Relaxed point defects in CaPdO3 (P21/m)

Each is one defect in a periodic cell, named by the atoms that it adds and removes. Nearby atoms may have rearranged, and its site needn't be the most stable one. Unless it was free, the lattice is the bulk crystal's, which may come from another functional.

One interstitial Ca atom (Ca25O72Pd24, charge +2), loosely relaxed in r2SCAN:
121
Lattice="8.9065 -6.2545 0.0004 8.9065 6.2545 0.0004 -2.7254 0 12.1619" pbc="T T T"
O 7.689 -2.382 0.073
O 7.688 0.818 0.072
O 16.696 0.751 0.126
O 7.788 3.94 0.124
Ca 11.855 -2.406 0.517
Ca 11.855 0.842 0.516
Ca 2.756 0.787 0.696
Ca 11.663 3.903 0.696
O 14.158 -2.357 1.007
O 5.111 -2.348 1.037
O 5.111 0.783 1.037
O 14.159 0.792 1.007
Pd 8.318 -0.782 1.149
Pd 8.484 -3.954 1.209
Pd 8.483 2.392 1.208
Pd 8.591 5.472 1.241
O 9.455 -5.455 2.12
O 9.197 -2.374 2.089
O 12.304 -0.783 2.134
O 9.194 0.812 2.088
O 9.455 3.889 2.119
Pd 5.174 -3.92 2.35
O 3.107 -0.782 2.318
Pd 14.234 -0.782 2.324
O 12.058 2.281 2.328
O 3.151 2.408 2.328
Pd 5.174 2.355 2.349
Pd 5.114 -0.782 2.362
O 7.16 -3.934 2.647
O 7.16 2.37 2.647
O 7.08 -0.783 2.656
Ca 10.378 -0.779 2.717
O 7.275 5.472 2.679
O 4.972 -2.361 3.587
O 4.972 0.796 3.587
O 13.996 0.761 3.583
O 5.089 3.928 3.582
Ca 2.544 -2.328 4.073
Ca 2.544 0.762 4.073
Ca 8.064 -5.466 4.228
Ca 8.064 3.901 4.228
Ca 7.956 -2.382 4.286
Ca 7.955 0.818 4.286
Ca 11.694 -2.497 4.437
Ca 11.696 0.931 4.439
O 9.8 -3.866 4.603
O 0.871 -0.783 4.581
O 9.8 2.301 4.603
O 9.837 -0.783 4.699
O 6.608 -3.89 5.526
O 6.567 -0.782 5.5
O 6.608 2.326 5.526
O 6.647 5.472 5.528
Pd 5.284 -2.335 5.576
O 3.996 -0.783 5.587
O 12.986 -0.782 5.616
Pd 5.284 0.771 5.576
Pd 14.273 0.779 5.593
O 4.06 2.348 5.639
O 12.967 2.342 5.64
Pd 5.365 3.911 5.592
O 8.546 -5.463 6.598
Pd 9.829 -3.91 6.591
O 2.2 -2.352 6.551
O 8.542 -2.332 6.643
Pd 0.925 -0.782 6.558
O 2.2 0.788 6.551
O 8.542 0.767 6.643
Pd 9.829 2.344 6.59
O 8.546 3.898 6.598
O 11.121 -2.344 6.676
Pd 9.837 -0.782 6.656
O 11.122 0.779 6.676
O 5.345 -2.334 7.544
O 5.345 0.77 7.544
O 14.287 0.784 7.556
O 5.38 3.906 7.555
Ca 7.088 -3.897 7.906
Ca 7.064 -0.782 7.909
Ca 7.089 2.332 7.906
Ca 7.117 5.472 7.903
Ca 3.618 -0.782 8.041
Ca 12.583 -0.782 8.074
Ca 3.648 2.341 8.072
Ca 12.555 2.35 8.072
O 1.134 -0.783 8.55
O 10.061 -3.923 8.565
O 10.078 -0.783 8.59
O 10.061 2.359 8.565
O 7.885 -5.464 9.462
O 7.889 -2.337 9.493
O 7.889 0.773 9.493
O 7.885 3.9 9.462
Pd 9.893 -2.356 9.78
O 11.901 -2.35 9.816
O 2.976 -2.341 9.807
Pd 0.969 0.772 9.781
O 2.976 0.776 9.807
Pd 9.894 0.792 9.779
O 11.902 0.785 9.815
Pd 9.876 3.918 9.782
O 5.612 5.472 9.948
O 5.609 -3.909 9.951
O 5.603 -0.782 9.962
O 5.609 2.345 9.95
Pd 6.502 -5.474 10.836
Pd 6.502 3.91 10.836
Pd 6.482 -2.348 10.852
Pd 6.482 0.783 10.851
O 0.961 -0.782 11.109
O 9.911 -0.782 11.101
O 0.995 2.328 11.101
O 9.903 2.362 11.101
Ca 3.34 -3.91 11.435
Ca 3.266 -0.782 11.43
Ca 12.292 -0.782 11.429
Ca 3.338 2.344 11.436
O 7.284 5.472 11.937
O 7.255 -3.907 11.959
O 7.221 -0.782 12.018
O 7.254 2.342 11.959

One interstitial Ca atom (Ca25O72Pd24, charge +1, atomic moments summing to 0.9 μB), loosely relaxed in r2SCAN:
121
Lattice="8.9065 -6.2545 0.0004 8.9065 6.2545 0.0004 -2.7254 0 12.1619" pbc="T T T"
O 7.685 -2.498 0.064
O 16.676 0.728 0.1
O 7.684 0.936 0.061
O 7.77 3.963 0.1
Ca 11.814 -2.41 0.539
Ca 11.815 0.845 0.539
Ca 2.759 0.779 0.697
Ca 11.665 3.911 0.698
O 14.131 -2.352 1.011
O 5.119 -2.344 1.041
O 5.119 0.78 1.042
O 14.131 0.787 1.011
Pd 8.501 -3.989 1.208
Pd 8.29 -0.782 1.156
Pd 8.501 2.424 1.207
Pd 8.589 5.472 1.236
O 9.474 -5.486 2.132
O 9.288 -2.503 2.119
O 9.285 0.936 2.117
O 9.473 3.921 2.132
O 12.267 -0.783 2.185
Pd 5.183 -3.917 2.349
O 3.115 -0.782 2.32
Pd 14.212 -0.783 2.33
O 12.072 2.297 2.327
O 3.166 2.392 2.327
Pd 5.183 2.353 2.35
Pd 5.129 -0.783 2.369
O 7.171 -3.952 2.643
O 7.171 2.388 2.642
O 7.093 -0.783 2.675
Ca 10.3 -0.782 2.674
O 7.261 5.472 2.667
O 4.985 -2.361 3.591
O 4.986 0.796 3.591
O 13.996 0.765 3.583
O 5.09 3.925 3.583
Ca 2.545 -2.327 4.065
Ca 2.545 0.761 4.065
Ca 8.069 -5.471 4.221
Ca 8.069 3.906 4.22
Ca 7.966 -2.393 4.261
Ca 7.965 0.828 4.26
Ca 11.686 -2.488 4.398
Ca 11.686 0.922 4.398
O 9.806 -3.878 4.617
O 0.875 -0.782 4.594
O 9.806 2.313 4.616
O 9.838 -0.782 4.686
O 6.611 -3.893 5.528
O 6.572 -0.782 5.514
O 6.611 2.329 5.528
O 6.647 5.472 5.525
Pd 5.288 -2.337 5.578
O 4.002 -0.782 5.591
O 12.982 -0.783 5.611
Pd 5.288 0.773 5.578
Pd 14.269 0.779 5.589
O 12.964 2.338 5.633
O 4.057 2.352 5.633
Pd 5.362 3.91 5.588
Pd 9.834 -3.911 6.594
O 2.208 -2.352 6.559
O 8.543 -2.335 6.635
Pd 0.932 -0.783 6.567
Pd 9.836 -0.783 6.645
O -0.357 0.788 6.602
O 2.207 0.787 6.559
O 8.543 0.77 6.635
Pd 9.834 2.347 6.593
O 8.55 3.901 6.602
O 11.123 -2.343 6.66
O 11.122 0.779 6.66
O 5.347 -2.336 7.548
O 5.346 0.772 7.547
O 14.287 0.784 7.552
O 5.38 3.906 7.551
Ca 7.095 -3.895 7.913
Ca 7.065 -0.782 7.922
Ca 7.095 2.33 7.913
Ca 7.117 5.472 7.9
Ca 3.626 -0.782 8.053
Ca 12.578 -0.782 8.072
Ca 3.65 2.343 8.075
Ca 12.557 2.347 8.076
O 10.056 -3.92 8.571
O 1.147 -0.782 8.559
O 10.066 -0.782 8.585
O 10.056 2.355 8.571
O 7.892 -5.47 9.461
O 7.88 -2.328 9.5
O 7.881 0.764 9.499
O 7.892 3.905 9.461
Pd 9.882 -2.352 9.782
O 2.981 -2.344 9.813
O 11.894 -2.342 9.806
Pd 0.975 0.773 9.79
O 2.981 0.78 9.813
Pd 9.883 0.787 9.783
O 11.895 0.778 9.807
Pd 9.882 3.917 9.788
O 5.614 -3.926 9.927
O 5.614 2.362 9.925
O 5.609 5.473 9.922
O 5.57 -0.782 9.988
Pd 6.494 -5.483 10.826
Pd 6.493 3.92 10.824
Pd 6.46 -2.364 10.861
Pd 6.46 0.8 10.861
O 0.985 -0.783 11.117
O 9.894 -0.782 11.111
O 0.986 2.335 11.107
O 9.893 2.356 11.107
Ca 3.328 -3.929 11.439
Ca 3.323 -0.782 11.439
Ca 12.277 -0.782 11.431
Ca 3.326 2.365 11.438
O 7.256 -3.932 11.947
O 7.256 2.368 11.946
O 7.284 5.472 11.933
O 7.172 -0.782 12.023

One interstitial Pd atom (Ca24O72Pd25, charge +2), loosely relaxed in r2SCAN:
121
Lattice="8.9065 -6.2545 0.0004 8.9065 6.2545 0.0004 -2.7254 0 12.1619" pbc="T T T"
O 7.719 0.804 0.142
O 7.787 3.952 0.135
O 7.8 -5.456 0.171
O 7.776 -2.324 0.169
Ca 11.953 0.777 0.242
Ca 11.741 -2.428 0.59
Ca 2.783 0.743 0.699
Ca 11.644 3.864 0.693
O 5.092 -2.42 1.04
O 14.115 -2.382 1.026
O 5.127 0.742 1.049
O 14.148 0.726 1.018
Pd 8.548 -3.894 1.278
Pd 8.439 -0.766 1.278
Pd 8.46 2.411 1.258
Pd 8.578 5.493 1.268
O 9.455 -5.452 2.162
O 9.4 -2.297 2.182
O 12.243 -0.96 2.246
O 9.433 3.915 2.155
O 3.114 -0.853 2.328
O 9.018 0.883 2.324
O 11.936 2.076 2.269
O 3.149 2.331 2.314
Pd 5.12 -0.841 2.362
Pd 14.198 -0.828 2.36
Pd 10.799 0.268 2.443
Pd 5.158 2.318 2.36
Pd 14.067 2.256 2.359
O 7.144 -3.897 2.667
O 7.094 -0.826 2.689
O 7.123 2.409 2.678
O 7.244 5.481 2.691
O 4.926 -2.422 3.586
O 4.975 0.747 3.585
O 13.953 0.718 3.614
O 5.049 3.888 3.599
Ca 2.519 -2.351 4.136
Ca 2.554 0.764 4.1
Ca 11.517 -2.395 4.158
Ca 8.048 -5.466 4.255
Ca 8.035 -2.341 4.25
Ca 8.033 3.901 4.264
Ca 7.934 0.79 4.373
O 9.778 -3.903 4.59
O 0.859 -0.792 4.605
O 9.826 -0.747 4.566
Ca 11.634 0.859 4.732
O 9.777 2.314 4.661
O 6.623 -3.896 5.534
O 6.555 -0.786 5.516
O 6.555 2.324 5.539
O 6.619 5.443 5.545
Pd 5.297 -2.35 5.579
O 3.984 -0.812 5.59
Pd 5.247 0.765 5.577
Pd 14.277 0.769 5.612
O 3.992 2.346 5.596
Pd 5.303 3.888 5.595
O 12.969 -0.786 5.65
O 12.983 2.345 5.674
O 8.534 -5.473 6.617
Pd 9.826 -3.915 6.567
O 2.188 -2.353 6.585
O 8.545 -2.333 6.597
O 11.109 -2.348 6.57
Pd 0.911 -0.782 6.58
Pd 9.83 -0.793 6.607
O 2.19 0.775 6.557
Pd 9.805 2.359 6.643
O 8.525 3.898 6.627
O 8.527 0.773 6.686
O 11.089 0.787 6.829
O 5.361 -2.33 7.548
O 5.317 0.773 7.55
O 14.294 0.782 7.577
O 5.346 3.894 7.564
Ca 7.103 -3.9 7.914
Ca 7.065 -0.774 7.918
Ca 7.05 2.333 7.926
Ca 7.1 5.463 7.924
Ca 3.614 2.334 8.047
Ca 3.617 -0.784 8.052
Ca 12.576 -0.791 8.082
Ca 12.583 2.357 8.101
O 10.045 -3.933 8.555
O 1.14 -0.773 8.568
O 10.068 -0.822 8.557
O 10.089 2.383 8.587
O 7.883 -5.467 9.488
O 7.889 -2.341 9.497
O 7.894 0.782 9.509
O 7.896 3.897 9.486
Pd 9.925 0.78 9.735
Pd 9.898 -2.38 9.773
O 11.905 -2.367 9.807
O 3 -2.328 9.834
Pd 0.973 0.774 9.798
O 2.98 0.773 9.825
O 11.928 0.781 9.825
Pd 9.896 3.935 9.795
O 5.61 -3.891 9.998
O 5.614 -0.775 9.994
O 5.605 2.352 9.986
O 5.617 5.485 9.981
Pd 6.507 -5.461 10.872
Pd 6.506 -2.325 10.884
Pd 6.483 0.792 10.886
Pd 6.507 3.915 10.862
O 0.983 -0.78 11.132
O 9.951 -0.827 11.054
O 0.997 2.332 11.115
O 9.951 2.367 11.068
Ca 12.317 -0.796 11.434
Ca 3.344 2.339 11.447
Ca 3.404 -3.895 11.453
Ca 3.312 -0.773 11.471
O 7.276 -3.902 11.999
O 7.269 -0.75 12.02
O 7.256 2.341 11.995
O 7.286 5.479 11.97

One interstitial Pd atom (Ca24O72Pd25, charge +1, atomic moments summing to 0.9 μB), loosely relaxed in r2SCAN:
121
Lattice="8.9065 -6.2545 0.0004 8.9065 6.2545 0.0004 -2.7254 0 12.1619" pbc="T T T"
O 7.697 0.811 0.125
O 7.79 3.949 0.13
O 7.806 -5.486 0.162
O 7.773 -2.332 0.16
Ca 11.967 0.79 0.277
Ca 11.723 -2.42 0.595
Ca 2.773 0.746 0.696
Ca 11.645 3.86 0.707
O 5.098 -2.402 1.04
O 14.121 -2.386 1.021
O 5.12 0.747 1.048
O 14.164 0.735 1.022
Pd 8.567 -3.893 1.289
Pd 8.412 -0.761 1.261
Pd 8.455 2.4 1.258
Pd 8.593 5.484 1.27
O 9.478 -5.47 2.165
O 9.423 -2.251 2.171
O 12.259 -0.984 2.229
O 9.442 3.896 2.161
O 3.108 -0.842 2.329
O 8.987 0.855 2.316
O 11.992 2.118 2.284
O 3.143 2.329 2.312
Pd 5.17 -3.979 2.362
Pd 5.115 -0.831 2.364
Pd 14.204 -0.826 2.358
Pd 10.777 0.228 2.423
Pd 5.154 2.322 2.36
O 7.176 -3.891 2.678
O 7.082 -0.829 2.686
O 7.118 2.41 2.68
O 7.259 5.481 2.691
O 4.93 -2.408 3.592
O 13.962 0.724 3.61
O 4.969 0.754 3.589
O 5.052 3.889 3.599
Ca 2.518 -2.357 4.115
Ca 11.511 -2.376 4.138
Ca 2.545 0.767 4.089
Ca 8.051 -5.462 4.241
Ca 8.044 -2.335 4.242
Ca 8.033 3.903 4.259
Ca 7.938 0.789 4.371
O 9.781 -3.898 4.591
O 0.86 -0.793 4.606
O 9.82 -0.741 4.609
Ca 11.626 0.862 4.697
O 9.769 2.315 4.664
O 6.62 -3.896 5.537
O 6.554 -0.783 5.521
O 6.554 2.326 5.541
O 6.617 5.444 5.543
Pd 5.296 -2.348 5.581
O 3.983 -0.81 5.593
O 12.964 -0.785 5.643
Pd 5.244 0.767 5.579
Pd 14.272 0.769 5.609
O 3.989 2.349 5.596
Pd 5.299 3.891 5.594
O 12.98 2.344 5.672
Pd 9.825 -3.912 6.568
O 2.19 -2.354 6.582
O 8.538 -2.336 6.603
O 11.106 -2.345 6.576
Pd 0.913 -0.783 6.579
Pd 9.823 -0.793 6.618
O -0.372 0.78 6.613
O 2.191 0.776 6.557
Pd 9.806 2.358 6.644
O 8.525 3.899 6.627
O 8.521 0.776 6.693
O 11.091 0.787 6.817
O 5.359 -2.333 7.553
O 5.316 0.774 7.552
O 14.289 0.779 7.576
O 5.342 3.895 7.562
Ca 7.1 -3.903 7.918
Ca 7.065 -0.775 7.925
Ca 7.05 2.332 7.928
Ca 7.097 5.462 7.923
Ca 3.62 -0.786 8.057
Ca 12.568 -0.79 8.083
Ca 3.614 2.336 8.051
Ca 12.584 2.35 8.106
O 10.045 -3.93 8.557
O 1.143 -0.775 8.566
O 10.064 -0.818 8.575
O 10.092 2.378 8.592
O 7.885 -5.472 9.483
O 7.889 -2.342 9.494
O 7.893 0.782 9.512
O 7.9 3.894 9.484
Pd 9.897 -2.377 9.781
O 11.905 -2.365 9.811
O 3.004 -2.332 9.836
Pd 0.974 0.774 9.797
O 2.983 0.774 9.823
Pd 9.924 0.78 9.751
O 11.928 0.78 9.833
Pd 9.9 3.932 9.798
O 5.601 -3.913 9.992
O 5.606 -0.773 9.984
O 5.601 2.355 9.976
O 5.616 5.475 9.972
Pd 6.505 -5.471 10.87
Pd 6.497 -2.329 10.878
Pd 6.475 0.791 10.881
Pd 6.507 3.91 10.86
O 0.987 -0.779 11.129
O 9.949 -0.824 11.068
O 0.998 2.325 11.12
O 9.956 2.378 11.083
Ca 12.32 -0.798 11.443
Ca 3.34 2.342 11.449
Ca 3.42 -3.901 11.465
Ca 3.312 -0.776 11.472
O 7.275 -3.908 11.984
O 7.25 -0.747 12.01
O 7.254 2.334 11.996
O 7.295 5.467 11.966

O in place of one Ca atom (Ca23O73Pd24, charge -2), loosely relaxed in r2SCAN:
120
Lattice="8.9065 -6.2545 0.0004 8.9065 6.2545 0.0004 -2.7254 0 12.1619" pbc="T T T"
O 7.784 -2.284 0.125
O 7.827 0.783 0.142
O 16.652 0.789 0.14
O 7.777 3.898 0.145
Ca 11.699 -2.603 0.718
Ca 11.712 0.785 0.663
Ca 11.684 4.132 0.674
O 5.199 -2.333 1.027
O 14.074 -2.348 1.032
O 14.052 0.793 1.017
O 5.271 0.789 1.073
Pd 8.525 -3.896 1.245
Pd 8.635 -0.771 1.239
Pd 8.608 2.358 1.249
Pd 8.544 5.495 1.246
O 2.514 -0.144 1.806
O 9.481 -2.361 2.128
O 9.54 0.796 2.124
O 9.47 3.939 2.131
O 9.295 -5.425 2.192
Pd 5.182 -3.897 2.348
O 12.08 -0.802 2.298
Pd 14.088 -0.778 2.343
O 12.076 2.382 2.307
Pd 5.324 -0.771 2.371
Pd 5.224 2.35 2.372
O 3.258 2.425 2.479
O 3.367 -0.973 2.564
O 7.176 -3.88 2.666
O 7.303 -0.756 2.657
O 16.091 -0.774 2.661
O 7.248 2.343 2.652
O 5.105 -2.351 3.598
O 5.094 0.787 3.598
O 13.906 0.789 3.576
O 5.094 3.932 3.594
Ca 2.531 0.803 3.958
Ca 11.456 0.776 4.042
Ca 11.512 -2.331 4.136
Ca 8.007 -5.463 4.238
Ca 2.571 -2.397 4.226
Ca 8.043 -2.342 4.231
Ca 8.034 0.795 4.238
Ca 8.023 3.92 4.218
O 9.768 -3.898 4.598
O 0.865 -0.787 4.595
O 9.771 -0.778 4.59
O 9.76 2.345 4.596
O 6.582 -3.914 5.531
O 6.582 -0.777 5.523
O 15.481 -0.764 5.528
O 6.578 2.355 5.527
Pd 5.293 -2.344 5.582
O 4.011 -0.785 5.606
O 12.905 -0.775 5.591
Pd 5.282 0.789 5.577
Pd 14.181 0.789 5.565
O 4.01 2.355 5.609
O 12.907 2.354 5.594
Pd 5.286 3.92 5.58
O 11.104 0.789 6.544
O 8.53 -5.466 6.616
Pd 9.826 -3.905 6.576
O 2.191 -2.343 6.595
O 8.528 -2.339 6.619
O 11.106 -2.338 6.575
Pd 0.914 -0.77 6.575
Pd 9.824 -0.772 6.57
O 2.2 0.787 6.55
O 8.524 0.785 6.61
Pd 9.816 2.343 6.579
O 8.522 3.914 6.618
O 14.235 0.789 7.54
O 5.33 -2.337 7.557
O 5.328 0.786 7.551
O 5.329 3.915 7.556
Ca 7.074 -3.904 7.908
Ca 7.073 -0.778 7.902
Ca 7.066 2.351 7.903
Ca 7.072 5.48 7.905
Ca 3.623 -0.767 8.067
Ca 12.534 -0.777 8.063
Ca 3.628 2.346 8.075
Ca 12.533 2.356 8.062
O 10.076 -0.764 8.547
O 10.071 2.337 8.547
O 10.062 -3.911 8.563
O 1.146 -0.766 8.562
O 7.871 -5.466 9.477
O 7.891 -2.346 9.463
O 7.899 0.789 9.452
O 7.876 3.917 9.46
O 2.997 -2.331 9.821
Pd 9.897 -2.34 9.778
O 11.911 -2.345 9.831
Pd 0.963 0.788 9.809
O 2.981 0.788 9.84
Pd 9.898 0.786 9.782
O 11.91 0.79 9.828
Pd 9.89 3.916 9.776
O 5.615 -0.752 9.948
O 5.595 2.315 9.95
O 5.588 -3.893 9.964
O 5.577 5.482 9.952
Pd 6.492 -2.334 10.842
Pd 6.519 0.788 10.844
Pd 6.47 3.915 10.833
Pd 6.484 -5.466 10.855
O 1.005 -0.815 11.068
O 9.922 -0.777 11.104
O 1.01 2.384 11.073
O 9.92 2.356 11.106
Ca 3.358 -3.887 11.464
Ca 3.325 -0.756 11.489
Ca 12.256 -0.783 11.471
Ca 3.333 2.335 11.497
O 7.223 -3.896 11.928
O 7.322 -0.793 11.935
O 7.304 2.376 11.937
O 7.208 5.457 11.892

O in place of one Ca atom (Ca23O73Pd24, charge -1, atomic moments summing to 0.9 μB), loosely relaxed in r2SCAN:
120
Lattice="8.9065 -6.2545 0.0004 8.9065 6.2545 0.0004 -2.7254 0 12.1619" pbc="T T T"
O 7.787 -2.3 0.14
O 7.751 -5.466 0.152
O 7.845 0.788 0.151
O 7.787 3.894 0.153
Ca 11.71 4.086 0.611
Ca 11.705 -2.593 0.691
Ca 11.715 0.773 0.664
O 14.074 -2.367 1.033
O 5.19 -2.325 1.018
O 14.052 0.786 1.021
O 5.345 0.779 1.068
Pd 8.63 -0.78 1.245
Pd 8.523 -3.903 1.259
Pd 8.615 2.361 1.254
Pd 8.541 5.495 1.263
O 2.715 0.168 1.691
O 9.48 -2.369 2.136
O 9.531 0.791 2.132
O 9.488 3.952 2.139
O 9.276 -5.435 2.223
Pd 5.171 -3.895 2.34
O 12.068 -0.833 2.289
Pd 14.078 -0.79 2.342
O 12.065 2.415 2.283
Pd 5.339 -0.776 2.355
O 3.261 2.299 2.44
Pd 5.245 2.329 2.361
O 3.333 -0.779 2.466
O 7.163 -3.878 2.672
O 7.286 -0.783 2.663
O 16.077 -0.784 2.669
O 7.246 2.358 2.655
O 5.029 -2.337 3.579
O 5.154 0.775 3.593
O 13.88 0.787 3.565
O 5.037 3.909 3.583
Ca 11.445 0.778 4.042
Ca 11.482 -2.333 4.131
Ca 7.993 -5.465 4.245
Ca 2.553 -2.383 4.191
Ca 8.04 -2.351 4.249
Ca 2.553 0.817 4.158
Ca 8.029 0.793 4.242
Ca 8.025 3.925 4.231
O 9.762 -3.901 4.609
O 0.868 -0.776 4.595
O 9.763 -0.781 4.591
O 9.757 2.349 4.592
O 6.562 -3.911 5.524
O 6.579 -0.785 5.526
O 15.466 -0.771 5.523
O 6.578 2.356 5.53
Pd 5.277 -2.344 5.567
O 3.998 -0.774 5.581
O 12.89 -0.783 5.578
Pd 5.291 0.784 5.581
Pd 14.165 0.785 5.557
O 4.004 2.342 5.594
O 12.891 2.354 5.576
Pd 5.275 3.915 5.572
O 11.095 0.786 6.539
O 8.518 -5.468 6.624
Pd 9.811 -3.902 6.589
O 2.185 -2.342 6.581
O 8.52 -2.342 6.627
O 11.096 -2.342 6.573
Pd 0.904 -0.776 6.582
Pd 9.816 -0.774 6.573
O 2.187 0.788 6.576
O 8.519 0.784 6.611
Pd 9.811 2.343 6.575
O 8.517 3.915 6.62
O 5.322 -2.342 7.542
O 14.225 0.785 7.532
O 5.323 3.913 7.547
O 5.324 0.785 7.551
Ca 7.062 -3.91 7.911
Ca 7.069 -0.783 7.908
Ca 7.067 2.351 7.908
Ca 7.063 5.479 7.91
Ca 3.618 -0.772 8.059
Ca 12.526 -0.78 8.057
Ca 3.622 2.346 8.069
Ca 12.524 2.35 8.052
O 10.068 2.329 8.545
O 10.058 -3.912 8.569
O 1.147 -0.771 8.561
O 10.069 -0.765 8.55
O 7.877 -5.47 9.487
O 7.889 -2.352 9.472
O 7.902 0.784 9.455
O 7.884 3.918 9.471
O 3.004 -2.339 9.813
Pd 9.896 -2.344 9.781
O 11.911 -2.345 9.828
Pd 0.966 0.785 9.812
O 2.987 0.786 9.832
Pd 9.898 0.782 9.787
O 11.91 0.784 9.827
Pd 9.897 3.911 9.769
O 5.598 -3.903 9.976
O 5.617 -0.756 9.963
O 5.611 2.322 9.965
O 5.593 5.478 9.972
Pd 6.499 -5.469 10.872
Pd 6.497 -2.343 10.854
Pd 6.532 0.785 10.852
Pd 6.487 3.915 10.851
O 1.02 -0.819 11.066
O 9.92 -0.785 11.112
O 1.017 2.377 11.076
O 9.923 2.359 11.112
Ca 3.366 -3.897 11.455
Ca 3.351 -0.763 11.461
Ca 12.263 -0.785 11.467
Ca 3.349 2.334 11.48
O 7.229 -3.902 11.948
O 7.229 5.461 11.933
O 7.32 -0.799 11.954
O 7.317 2.373 11.955

O in place of one Pd atom (Ca24O73Pd23, charge -2), loosely relaxed in r2SCAN:
120
Lattice="8.9065 -6.2545 0.0004 8.9065 6.2545 0.0004 -2.7254 0 12.1619" pbc="T T T"
O 7.82 -2.321 0.196
O 7.799 0.781 0.18
O 7.82 3.882 0.197
O 7.83 -5.472 0.262
Ca 2.615 0.782 0.593
Ca 11.745 -2.32 0.696
Ca 11.739 0.782 0.692
Ca 11.743 3.885 0.695
O 5.194 -2.349 1.021
O 14.102 -2.342 1.022
O 5.131 0.782 1.01
O 14.071 0.782 1.026
Pd 8.627 -3.912 1.261
Pd 8.602 -0.773 1.306
Pd 8.603 2.336 1.305
Pd 8.627 5.476 1.26
O 9.518 -5.473 2.154
O 9.488 -2.309 2.216
O 9.486 0.781 2.213
O 9.489 3.872 2.215
Pd 5.211 -3.915 2.35
O 3.174 -0.774 2.307
Pd 5.182 -0.776 2.338
O 12.096 -0.772 2.34
Pd 14.118 -0.776 2.349
O 3.175 2.339 2.307
Pd 5.182 2.34 2.339
O 12.095 2.337 2.34
O 7.207 -3.92 2.656
O 7.192 -0.771 2.673
O 16.114 -0.771 2.657
O 7.193 2.335 2.673
O 5.025 -2.342 3.57
O 5.001 0.782 3.571
O 13.936 0.782 3.579
O 5.026 3.907 3.57
Ca 2.538 -2.348 4.078
Ca 11.445 -2.343 4.079
Ca 2.545 0.782 4.066
Ca 11.459 0.781 4.097
Ca 8.003 -5.472 4.22
Ca 8.007 -2.35 4.221
Ca 8.007 3.915 4.221
Ca 8.01 0.782 4.254
O 9.747 -3.912 4.616
O 0.84 -0.779 4.616
O 9.748 -0.78 4.624
O 9.748 2.344 4.624
O 6.549 -3.904 5.529
O 6.553 -0.778 5.529
O 6.554 2.342 5.529
O 6.549 5.469 5.531
Pd 5.254 -2.336 5.555
O 3.969 -0.778 5.571
O 12.88 -0.785 5.576
Pd 5.254 0.782 5.561
Pd 14.162 0.782 5.564
O 3.969 2.342 5.571
O 12.88 2.349 5.575
Pd 5.255 3.9 5.555
O 8.492 -5.472 6.635
Pd 9.794 -3.911 6.592
O 2.174 -2.34 6.574
O 8.5 -2.344 6.632
O 11.081 -2.349 6.574
Pd 0.886 -0.779 6.592
Pd 9.802 -0.784 6.596
O 2.17 0.782 6.575
O 8.506 0.782 6.643
O 11.084 0.783 6.576
Pd 9.801 2.348 6.596
O 8.499 3.909 6.633
O 5.299 -2.325 7.524
O 5.308 0.782 7.536
O 14.203 0.783 7.538
O 5.299 3.889 7.523
Ca 6.995 -3.877 7.907
Ca 7.051 -0.776 7.938
Ca 7.052 2.34 7.937
Ca 6.991 5.442 7.917
Ca 3.609 -0.78 8.058
Ca 12.522 -0.793 8.066
Ca 3.61 2.344 8.058
Ca 12.519 2.356 8.062
O 10.045 -3.915 8.587
O 1.136 -0.775 8.587
O 10.072 -0.784 8.582
O 10.07 2.349 8.583
O 7.839 -5.468 9.443
O 7.899 -2.35 9.497
O 7.909 0.782 9.506
O 7.898 3.914 9.498
O 11.914 -2.351 9.84
O 3.008 -2.341 9.84
Pd 9.906 -2.344 9.815
Pd 1.003 0.784 9.837
O 3.001 0.781 9.836
Pd 9.921 0.782 9.814
O 11.933 0.783 9.819
Pd 9.905 3.909 9.815
O 5.584 -3.692 9.947
O 5.569 5.245 9.948
O 5.613 -0.745 9.99
O 5.612 2.307 9.99
O 6.639 -5.463 10.094
Pd 6.53 -2.324 10.903
Pd 6.525 0.781 10.902
Pd 6.527 3.886 10.903
O 1.036 -0.782 11.138
O 9.975 -0.777 11.131
O 1.036 2.347 11.138
O 9.974 2.342 11.132
Ca 3.514 -3.939 11.46
Ca 3.397 -0.79 11.488
Ca 12.425 -0.754 11.457
Ca 3.397 2.353 11.488
O 7.336 -0.747 12.033
O 7.337 2.308 12.034
O 7.353 -3.732 12.062
O 7.35 5.298 12.059
